Relaxed structures: CsNaPH

In CsNaPH, a fraction x of the Na atoms was replaced by K. Every composition used one cell of 12 atoms with 3 of these sites, and the atoms and the lattice relaxed.

CsNaPH (P3m1), relaxed in HSE06:
{"group": "P3m1", "cell": {"a": 5.105, "c": 4.908}, "sites": [["Cs", "1a", 0, 0, 0.002], ["H", "1c", "2/3", "1/3", 0.7867], ["Na", "1b", "1/3", "2/3", 0.493], ["P", "1c", "2/3", "1/3", 0.4931]]}

CsNaPH (P3m1), relaxed in PBEsol:
{"group": "P3m1", "cell": {"a": 5.075, "c": 4.707}, "sites": [["Cs", "1a", 0, 0, 0.0045], ["H", "1c", "2/3", "1/3", 0.2005], ["Na", "1b", "1/3", "2/3", 0.5107], ["P", "1c", "2/3", "1/3", 0.5095]]}

Cs3KNa2P3H3 (R3), relaxed in PBEsol:
{"group": "R3", "cell": {"a": 9.03, "c": 14.063}, "sites": [["Cs", "9b", 0.0084, 0.6736, 0.3322], ["H", "9b", 0.0027, 0.3355, 0.7373], ["K", "3a", 0, 0, 0.1588], ["Na", "3a", 0, 0, 0.5017], ["Na", "3a", 0, 0, 0.8362], ["P", "9b", 0.0001, 0.3525, 0.1734]]}

Cs3KNa2P3H3 (R3), relaxed in r2SCAN:
{"group": "R3", "cell": {"a": 9.088, "c": 14.594}, "sites": [["Cs", "9b", 0.0089, 0.6739, 0.3307], ["H", "9b", 0.007, 0.3395, 0.7413], ["K", "3a", 0, 0, 0.1575], ["Na", "3a", 0, 0, 0.5001], ["Na", "3a", 0, 0, 0.835], ["P", "9b", 0.0001, 0.3538, 0.1721]]}

Cs3K2NaP3H3 (R3), relaxed in PBEsol:
{"group": "R3", "cell": {"a": 9.256, "c": 13.987}, "sites": [["Cs", "9b", 0.0204, 0.6691, 0.9946], ["H", "9b", 0.0079, 0.3353, 0.4109], ["K", "3a", 0, 0, 0.1421], ["K", "3a", 0, 0, 0.8155], ["Na", "3a", 0, 0, 0.5072], ["P", "9b", 0.0004, 0.3158, 0.5147]]}

Cs3K2NaP3H3 (R3), relaxed in r2SCAN:
{"group": "R3", "cell": {"a": 9.335, "c": 14.453}, "sites": [["Cs", "9b", 0.0203, 0.6695, 0.6609], ["H", "9b", 0.0101, 0.3382, 0.0805], ["K", "3a", 0, 0, 0.4812], ["K", "3a", 0, 0, 0.8082], ["Na", "3a", 0, 0, 0.1726], ["P", "9b", 0.0004, 0.3148, 0.1797]]}

CsKPH (P3m1), relaxed in PBEsol:
{"group": "P3m1", "cell": {"a": 5.467, "c": 4.682}, "sites": [["Cs", "1a", 0, 0, 0.0327], ["H", "1c", "2/3", "1/3", 0.7468], ["K", "1b", "1/3", "2/3", 0.5612], ["P", "1c", "2/3", "1/3", 0.4341]]}

CsKPH (P3m1), relaxed in r2SCAN:
{"group": "P3m1", "cell": {"a": 5.524, "c": 4.803}, "sites": [["Cs", "1a", 0, 0, 0.9709], ["H", "1c", "2/3", "1/3", 0.2585], ["K", "1b", "1/3", "2/3", 0.4357], ["P", "1c", "2/3", "1/3", 0.5601]]}
